Relaxed structures from a DFT study of gaseous PH2(NMe2); name: (dimethylamino)phosphine

They can include metastable forms and fragments. An ion may have rearranged or come apart. Learned potentials proposed many of the starting structures.

The neutral form of PH2(NMe2) (2 C, 8 H, 1 N and 1 P atoms, singlet), relaxed in ωB97X-D3(BJ):
12
pbc="F F F"
P -1.746 -0.481 -0.117
H -1.993 -0.914 1.21
H -2.12 0.869 0.185
C 0.635 -0.265 -1.312
N -0.047 -0.417 -0.036
C 0.575 0.332 1.039
H 0.136 -0.869 -2.072
H 0.658 0.78 -1.659
H 1.67 -0.612 -1.22
H 0.47 1.42 0.903
H 0.119 0.062 1.992
H 1.642 0.095 1.088

The cation of PH2(NMe2) (2 C, 8 H, 1 N and 1 P atoms, charge +1, doublet), relaxed in ωB97X-D3(BJ):
12
pbc="F F F"
P -1.583 -0.828 0.235
H -2.116 -0.132 1.336
H -2.326 -0.356 -0.863
C 0.507 0.004 -1.303
N -0.117 -0.062 0.017
C 0.741 0.255 1.158
H -0.208 -0.266 -2.079
H 0.853 1.028 -1.465
H 1.365 -0.672 -1.338
H 1.09 1.285 1.045
H 0.19 0.157 2.092
H 1.605 -0.414 1.165
